Relaxed surfaces of InAc5Te4 (I4/m)

Miller indices refer to the conventional cell with roughly a = 10.6 Å, c = 6.7 Å. A slab's termination, or an adsorbate's site, needn't be the most stable one. Unless it was free, the lattice is the bulk crystal's, which may come from another functional.

A (310) slab (20 Ac, 4 In and 16 Te atoms), relaxed in r2SCAN+rVV10:
40
Lattice="6.7077 0 0 3.3539 16.8328 0 0 0 26.0612" pbc="T T F"
Te 6.708 10.079 7.831
Te 3.354 13.449 7.773
In 6.707 3.344 7.879
Te 3.355 6.806 7.864
Te 6.707 16.827 7.857
Ac 3.353 3.382 8.098
Ac 6.709 6.645 8.147
Ac 6.707 0.032 8.195
Ac 3.354 10.128 8.217
Ac 6.708 13.481 8.205
Ac 6.708 3.394 11.203
Ac 6.707 10.184 11.315
Ac 3.355 13.464 11.296
Ac 6.708 16.759 11.317
Te 3.354 3.324 11.389
Ac 3.353 6.704 11.358
Te 6.707 6.785 11.399
Te 3.354 10.059 11.421
In 6.709 13.468 11.394
Te 6.707 0.025 11.483
Te 6.708 3.342 14.578
Te 6.708 10.14 14.64
Te 3.353 0.043 14.672
Ac 3.354 3.44 14.744
In 3.353 6.731 14.667
Ac 3.354 10.015 14.746
Te 3.354 13.414 14.662
Ac 6.708 13.496 14.703
Ac 6.707 6.735 14.765
Ac 3.353 16.806 14.858
Ac 6.707 10.072 17.844
Ac 6.709 3.335 17.866
Ac 3.354 6.718 17.856
Ac 3.353 13.554 17.915
Ac 6.708 16.818 17.963
In 6.708 0.022 18.182
Te 3.355 3.373 18.205
Te 3.353 10.12 18.23
Te 6.707 13.394 18.197
Te 6.708 6.751 18.288

A (001) slab (20 Ac, 4 In and 16 Te atoms), relaxed in r2SCAN+rVV10:
40
Lattice="10.646 0 0 0 10.646 0 0 0 25.8616" pbc="T T F"
In 0 0 7.845
Te 4.284 2.122 7.757
Te 8.524 4.284 7.757
Te 2.122 6.362 7.757
Te 6.362 8.524 7.757
Ac 7.534 1.043 8.058
Ac 1.043 3.112 8.058
Ac 5.323 5.323 8.144
Ac 9.603 7.534 8.058
Ac 3.112 9.603 8.058
Ac 0 0 11.203
Ac 4.267 2.207 11.231
Ac 8.439 4.267 11.231
Ac 2.207 6.379 11.231
Ac 6.379 8.439 11.231
Te 7.419 1.027 11.294
Te 1.027 3.227 11.294
In 5.323 5.323 11.333
Te 9.619 7.419 11.294
Te 3.227 9.619 11.294
In 0 0 14.529
Ac 7.53 1.056 14.631
Te 4.296 2.096 14.567
Ac 1.056 3.116 14.631
Te 8.55 4.296 14.567
Te 2.096 6.35 14.567
Ac 9.59 7.53 14.631
Te 6.35 8.55 14.567
Ac 3.116 9.59 14.631
Ac 5.323 5.323 14.658
Ac 0 0 17.718
Ac 4.28 2.211 17.804
Ac 8.435 4.28 17.804
Ac 2.211 6.366 17.804
Ac 6.366 8.435 17.804
In 5.323 5.323 18.016
Te 7.445 1.039 18.105
Te 1.039 3.201 18.105
Te 9.607 7.445 18.105
Te 3.201 9.607 18.105

A (110) slab (10 Ac, 2 In and 8 Te atoms), relaxed in r2SCAN+rVV10:
20
Lattice="6.7077 0 0 3.3539 7.5279 0 0 0 29.3569" pbc="T T F"
Te 6.708 1.647 7.793
Ac 3.354 1.601 8.158
Te 3.354 4.582 9.343
Ac 6.708 4.481 9.61
Ac 6.708 0.04 10.853
In 6.708 7.515 10.876
Ac 3.354 2.944 12.394
Te 6.708 3.004 12.524
Te 3.354 5.996 13.885
Ac 6.708 6.094 13.865
Ac 6.708 1.433 15.492
Te 3.354 1.532 15.472
Te 6.708 4.524 16.833
Ac 3.354 4.584 16.962
In 6.708 0.012 18.481
Ac 6.708 7.487 18.504
Ac 6.708 3.047 19.747
Te 3.354 2.945 20.014
Ac 3.354 5.927 21.199
Te 6.708 5.88 21.564

A (100) slab (15 Ac, 3 In and 12 Te atoms), relaxed in r2SCAN+rVV10 with the first 13 atoms held:
30
Lattice="6.7077 0 0 0 10.646 0 0 0 30.7215" pbc="T T F"
Te 3.354 1.037 12.175
Ac 3.354 8.437 13.223
Te 0 8.549 13.235
Ac 0 5.323 14.273
In 3.354 5.323 14.273
Te 0 2.097 15.31
Ac 3.354 2.209 15.322
Te 3.354 9.609 16.37
Ac 0 9.596 16.482
Ac 3.354 6.373 17.386
Te 0 6.36 17.498
Ac 0 3.114 18.546
Te 3.354 3.226 18.558
Te 3.354 3.205 7.868
Ac 0 3.031 8.073
In 0 10.616 8.927
Ac 3.354 0.037 9.036
Te 3.354 7.445 9.918
Ac 0 7.573 10.115
Te 0 4.301 11.06
Ac 3.354 4.31 11.109
Ac 0 1.046 12.062
In 0 10.639 19.628
Ac 3.354 10.633 19.667
Ac 0 7.492 20.518
Te 3.354 7.428 20.733
Ac 3.354 4.222 21.572
Te 0 4.402 21.83
Ac 0 1.234 22.538
Te 3.354 1.196 22.932
